Relaxed structures from a DFT study of H at the asymmetric 52.2° grain boundary (3 -4 0)/(2 -11 10) (Σ75) in fcc Ir

They can include metastable forms and reference structures, such as a clean host or a free molecule. Learned potentials proposed many of the starting structures, and made any amorphous part.

The guest in the perfect crystal (HIr143), relaxed in r2SCAN:
144
Lattice="14.1274 0 0 0.2616 14.1249 0 6.5404 -7.186 10.255" pbc="T T T"
Ir 9.161 12.648 0.145
Ir 11.807 13.394 0.072
Ir 6.549 11.917 0.213
Ir 3.923 11.179 0.287
Ir 12.816 9.707 0.428
Ir 1.295 10.461 0.356
Ir 10.205 8.969 0.5
Ir 4.968 7.491 0.644
Ir 7.583 8.226 0.569
Ir 2.351 6.759 0.712
Ir 13.861 6.015 0.784
Ir 8.624 4.547 0.927
Ir 11.244 5.277 0.858
Ir 6.012 3.81 1.001
Ir 3.391 3.069 1.069
Ir 12.298 1.581 1.203
Ir 14.879 2.321 1.162
Ir 9.679 0.86 1.281
Ir 4.441 -0.611 1.427
Ir 7.059 0.125 1.357
Ir 2.071 12.781 1.487
Ir 10.99 11.306 1.636
Ir 13.613 12.07 1.551
Ir 8.368 10.566 1.71
Ir 5.755 9.833 1.781
Ir 14.646 8.362 1.923
Ir 3.134 9.099 1.85
Ir 12.03 7.621 1.997
Ir 9.415 6.887 2.065
Ir 4.182 5.411 2.209
Ir 6.799 6.15 2.152
Ir 15.696 4.684 2.283
Ir 10.462 3.201 2.422
Ir 13.078 3.936 2.352
Ir 7.842 2.464 2.497
Ir 2.595 0.981 2.631
Ir 5.224 1.728 2.563
Ir 14.118 0.247 2.69
Ir 8.895 -1.217 2.849
Ir 11.522 -0.479 2.759
Ir 6.276 -1.952 2.92
Ir 3.919 11.438 2.993
Ir 12.819 9.968 3.132
Ir 15.431 10.702 3.064
Ir 10.196 9.225 3.207
Ir 4.967 7.752 3.347
Ir 7.582 8.493 3.279
Ir 16.477 7.01 3.417
Ir 13.861 6.281 3.493
Ir 8.641 4.798 3.626
Ir 11.246 5.547 3.567
Ir 6.014 4.068 3.705
Ir 14.906 2.597 3.845
Ir 3.394 3.331 3.775
Ir 12.294 1.861 3.917
Ir 9.677 1.12 3.989
Ir 4.44 -0.349 4.132
Ir 7.061 0.386 4.06
Ir 15.95 -1.09 4.201
Ir 10.727 -2.558 4.342
Ir 13.341 -1.823 4.274
Ir 8.368 10.83 4.415
Ir 5.741 10.099 4.485
Ir 14.647 8.617 4.633
Ir 17.26 9.351 4.556
Ir 12.033 7.897 4.695
Ir 6.799 6.41 4.847
Ir 9.41 7.148 4.777
Ir 4.186 5.674 4.918
Ir 15.694 4.939 4.992
Ir 10.461 3.464 5.129
Ir 13.078 4.2 5.056
Ir 7.843 2.729 5.205
Ir 16.736 1.255 5.342
Ir 5.228 1.991 5.269
Ir 14.121 0.521 5.412
Ir 11.509 -0.217 5.483
Ir 6.274 -1.688 5.627
Ir 8.891 -0.962 5.562
Ir 17.789 -2.423 5.704
Ir 12.556 -3.902 5.846
Ir 15.18 -3.168 5.774
Ir 10.196 9.488 5.918
Ir 7.581 8.752 5.986
Ir 16.481 7.277 6.129
Ir 4.968 8.018 6.059
Ir 13.861 6.543 6.2
Ir 8.626 5.067 6.342
Ir 11.244 5.808 6.271
Ir 6.017 4.332 6.416
Ir 17.528 3.599 6.485
Ir 12.281 2.133 6.634
Ir 14.909 2.861 6.554
Ir 9.676 1.383 6.694
Ir 18.574 -0.074 6.845
Ir 7.061 0.648 6.767
Ir 15.956 -0.822 6.912
Ir 13.34 -1.562 6.982
Ir 8.108 -3.028 7.121
Ir 10.726 -2.296 7.052
Ir 5.49 -3.772 7.196
Ir 17.003 -4.509 7.266
Ir 14.646 8.882 7.339
Ir 12.026 8.145 7.41
Ir 9.401 7.399 7.491
Ir 18.327 5.942 7.64
Ir 6.794 6.667 7.571
Ir 15.698 5.2 7.697
Ir 10.459 3.728 7.838
Ir 13.081 4.466 7.763
Ir 7.843 2.994 7.908
Ir 19.359 2.258 7.981
Ir 14.123 0.779 8.107
Ir 16.739 1.517 8.051
Ir 11.507 0.043 8.195
Ir 6.276 -1.433 8.337
Ir 8.891 -0.69 8.264
Ir 17.787 -2.169 8.409
Ir 12.552 -3.638 8.549
Ir 15.166 -2.903 8.479
Ir 9.932 -4.377 8.623
Ir 7.293 -5.13 8.672
Ir 18.838 -5.864 8.777
Ir 16.48 7.54 8.836
Ir 13.863 6.804 8.903
Ir 11.242 6.069 8.978
Ir 20.154 4.627 9.133
Ir 8.611 5.336 9.054
Ir 17.532 3.86 9.193
Ir 12.297 2.383 9.334
Ir 14.909 3.119 9.261
Ir 9.677 1.653 9.402
Ir 18.57 0.172 9.548
Ir 7.06 0.915 9.475
Ir 15.954 -0.562 9.615
Ir 13.338 -1.298 9.689
Ir 8.105 -2.776 9.832
Ir 10.716 -2.04 9.761
Ir 19.615 -3.527 9.903
Ir 14.38 -4.987 10.047
Ir 16.995 -4.25 9.973
Ir 11.774 -5.714 10.115
Ir 9.149 -6.49 10.19
H 7.335 -6.207 10.166
